Relaxed structures: P3m1 CuScS2(11-20) on P21/c Ag2SiS3(10-1)

2 cells of CuScS2(11-20) on 1 of Ag2SiS3(10-1), with [1-100] along [010]; the film is strained by +2.5% and −3.6% in the plane and +0.6% along its normal. The learned potential PET-MAD placed the film on the substrate, for up to three pairs of terminations. DFT then relaxed up to 6 Å on each side of the interface, with the rest of the substrate held and the rest of the film rigid, and the same atoms of each slab alone.

The interface (24 Ag, 24 Cu, 84 S, 24 Sc and 12 Si atoms), relaxed in r2SCAN+rVV10:
168
Lattice="6.6115 0 0 0 11.5389 0 0 0 56" pbc="T T F"
S 4.198 0.822 6.546
S 4.877 8.892 6.59
Ag 2.662 9.858 6.666
S 0.827 11.297 7.229
Si 5.295 10.809 7.335
Ag 3.349 1.84 8.612
Ag 3.798 8.373 8.911
Si 0.85 11.022 9.373
S 5.342 10.746 9.567
Ag 0.905 3.632 9.687
S 4.996 3.421 9.753
S 5.479 6.8 9.93
S 1.849 9.319 10.124
S 1.556 1.223 10.351
S 2.246 5.504 10.569
Si 4.414 5.214 10.688
Ag 3.842 0.478 11.109
Ag 0.186 8.002 11.701
Ag 6.21 2.492 11.901
Ag 2.574 9.777 12.541
Si 2.28 5.275 12.757
S 4.436 4.983 12.88
S 4.982 9.268 13.095
S 4.6 1.23 13.315
S 1.294 3.565 13.445
S 1.676 7.066 13.665
S 1.13 11.351 13.88
Si 5.585 11.059 14.002
Ag 5.88 6.557 14.218
Ag 3.083 2.45 14.978
Ag 3.529 8.254 15.073
Ag 0.731 4.146 15.832
Si 1.026 11.183 16.048
S 5.482 10.891 16.17
S 4.935 3.637 16.385
S 5.317 7.139 16.605
S 2.011 9.474 16.736
S 1.629 1.436 16.956
S 2.176 5.721 17.171
Si 4.332 5.429 17.293
Ag 4.037 0.927 17.509
Ag 0.223 8.358 18.269
Ag 6.388 2.624 18.363
Ag 2.574 10.055 19.123
Si 2.28 5.553 19.339
S 4.436 5.261 19.461
S 4.982 9.546 19.676
S 4.6 1.508 19.896
S 1.294 3.843 20.027
S 1.676 7.345 20.247
S 1.13 0.091 20.462
Si 5.585 11.338 20.584
Ag 5.88 6.836 20.8
Ag 2.908 2.61 21.457
Ag 3.496 8.575 21.625
Ag 0.707 4.714 22.249
Si 1.143 11.372 22.652
S 4.912 3.914 22.837
S 5.58 11.103 22.78
S 5.144 7.356 23.237
S 2.235 9.8 23.424
Ag 4.311 1.514 23.644
S 1.78 1.61 23.586
Si 4.188 5.602 23.927
S 2.09 5.725 23.998
Ag 0.739 7.982 24.188
Ag 6.607 3.199 24.504
S 4.521 5.241 26.052
S 1.231 3.754 26.549
Si 2.424 5.514 26.637
S 1.819 7.614 26.706
Ag 6.016 7.067 26.768
S 2.62 11.007 28.517
S 5.041 2.586 28.676
S 5.031 8.398 28.677
S 2.69 5.383 28.846
Cu 2.892 7.651 28.82
Sc 0.541 3.904 28.949
Sc 0.624 9.656 28.887
Cu 3.173 1.493 29.149
Sc 3.85 9.889 30.426
Cu 6.074 1.759 30.528
Sc 3.969 3.943 30.544
Cu 6.071 7.566 30.528
S 1.7 2.45 30.594
S 6.078 5.342 30.63
S 1.682 8.267 30.626
S 6.096 11.076 30.563
S 2.8 5.3 32.421
S 4.991 8.314 32.439
S 2.778 11.075 32.434
Cu 2.837 1.761 32.481
S 5.01 2.499 32.461
Sc 0.616 4.027 32.491
Cu 2.847 7.531 32.487
Sc 0.579 9.793 32.475
Cu 6.108 1.773 34.314
S 1.693 2.522 34.313
Sc 3.898 4.036 34.314
S 6.082 5.317 34.313
Cu 6.108 7.542 34.314
S 1.693 8.292 34.313
Sc 3.898 9.805 34.314
S 6.082 11.086 34.313
Cu 2.802 1.773 36.188
S 4.999 2.522 36.187
Sc 0.592 4.036 36.188
S 2.776 5.317 36.187
Cu 2.802 7.542 36.188
S 4.999 8.292 36.187
Sc 0.592 9.805 36.188
S 2.776 11.086 36.187
Cu 6.108 1.773 38.061
S 1.693 2.522 38.061
Sc 3.898 4.036 38.061
S 6.082 5.317 38.061
Cu 6.108 7.542 38.061
S 1.693 8.292 38.061
Sc 3.898 9.805 38.061
S 6.082 11.086 38.061
Cu 2.802 1.773 39.935
S 4.999 2.522 39.935
Sc 0.592 4.036 39.935
S 2.776 5.317 39.935
Cu 2.802 7.542 39.935
S 4.999 8.292 39.935
Sc 0.592 9.805 39.935
S 2.776 11.086 39.935
Cu 6.108 1.773 41.809
S 1.693 2.522 41.808
Sc 3.898 4.036 41.809
S 6.082 5.317 41.809
Cu 6.108 7.542 41.809
S 1.693 8.292 41.808
Sc 3.898 9.805 41.809
S 6.082 11.086 41.809
Cu 2.802 1.773 43.683
S 4.999 2.522 43.682
Sc 0.592 4.036 43.683
S 2.776 5.317 43.682
Cu 2.802 7.542 43.683
S 4.999 8.292 43.682
Sc 0.592 9.805 43.683
S 2.776 11.086 43.682
Cu 6.138 1.749 45.534
S 1.686 2.547 45.535
Sc 3.894 4.021 45.488
Cu 6.138 7.519 45.534
S 1.686 8.317 45.535
Sc 3.894 9.791 45.488
S 6.089 5.291 45.576
S 6.089 11.061 45.576
S 2.723 5.355 47.33
S 2.723 11.124 47.33
S 5.011 2.472 47.432
S 5.011 8.241 47.432
Cu 2.743 1.808 47.45
Cu 2.743 7.578 47.45
Sc 0.52 4.077 47.619
Sc 0.52 9.847 47.619
Cu 6.559 1.453 48.8
Cu 6.559 7.223 48.8
Sc 3.843 4.013 48.983
Sc 3.843 9.783 48.983
S 1.783 2.634 49.347
S 1.783 8.403 49.347
S 5.89 5.239 49.48
S 5.89 11.009 49.48

The strained slab of P3m1 CuScS2(11-20) alone (24 Cu, 48 S and 24 Sc atoms), relaxed in r2SCAN+rVV10:
96
Lattice="6.6115 0 0 0 11.5389 0 0 0 34.56" pbc="T T F"
S 2.601 5.238 6.813
S 2.601 11.007 6.813
S 5.095 2.63 6.935
S 5.095 8.399 6.935
Sc 0.546 4.005 7.297
Sc 0.546 9.775 7.297
Cu 3.268 1.464 7.47
Cu 3.268 7.233 7.47
Sc 3.839 4.069 8.679
Sc 3.839 9.838 8.679
Cu 6.072 1.804 8.818
S 1.714 2.468 8.846
Cu 6.072 7.573 8.818
S 1.714 8.237 8.846
S 6.048 5.353 8.951
S 6.048 11.123 8.951
S 5.002 2.537 10.737
S 2.786 5.297 10.706
S 5.002 8.306 10.737
S 2.786 11.066 10.706
Cu 2.843 1.759 10.75
Sc 0.6 4.006 10.796
Cu 2.843 7.528 10.75
Sc 0.6 9.775 10.796
Cu 6.115 1.77 12.597
S 1.701 2.519 12.596
Sc 3.905 4.033 12.597
S 6.09 5.314 12.596
Cu 6.115 7.539 12.597
S 1.701 8.289 12.596
Sc 3.905 9.802 12.597
S 6.09 11.083 12.596
Cu 2.81 1.77 14.47
S 5.007 2.519 14.47
Sc 0.6 4.033 14.471
S 2.784 5.314 14.47
Cu 2.81 7.539 14.47
S 5.007 8.289 14.47
Sc 0.6 9.802 14.471
S 2.784 11.083 14.47
Cu 6.115 1.77 16.344
S 1.701 2.519 16.344
Sc 3.905 4.033 16.344
S 6.09 5.314 16.344
Cu 6.115 7.539 16.344
S 1.701 8.289 16.344
Sc 3.905 9.802 16.344
S 6.09 11.083 16.344
Cu 2.81 1.77 18.218
S 5.007 2.519 18.217
Sc 0.6 4.033 18.218
S 2.784 5.314 18.218
Cu 2.81 7.539 18.218
S 5.007 8.289 18.217
Sc 0.6 9.802 18.218
S 2.784 11.083 18.218
Cu 6.115 1.77 20.092
S 1.701 2.519 20.091
Sc 3.905 4.033 20.092
S 6.09 5.314 20.092
Cu 6.115 7.539 20.092
S 1.701 8.289 20.091
Sc 3.905 9.802 20.092
S 6.09 11.083 20.092
Cu 2.81 1.77 21.966
S 5.007 2.519 21.965
Sc 0.6 4.033 21.966
S 2.784 5.314 21.965
Cu 2.81 7.539 21.966
S 5.007 8.289 21.965
Sc 0.6 9.802 21.966
S 2.784 11.083 21.965
Cu 6.145 1.746 23.817
S 1.694 2.544 23.818
Sc 3.901 4.018 23.771
Cu 6.145 7.516 23.817
S 1.694 8.314 23.818
Sc 3.901 9.788 23.771
S 6.096 5.288 23.859
S 6.096 11.058 23.859
S 2.731 5.352 25.613
S 2.731 11.121 25.613
Cu 2.75 1.806 25.733
S 5.018 2.469 25.715
Cu 2.75 7.575 25.733
S 5.018 8.238 25.715
Sc 0.528 4.074 25.901
Sc 0.528 9.844 25.901
Cu 6.567 1.45 27.083
Cu 6.567 7.22 27.083
Sc 3.851 4.01 27.266
Sc 3.851 9.78 27.266
S 1.79 2.631 27.63
S 1.79 8.4 27.63
S 5.898 5.237 27.763
S 5.898 11.006 27.763
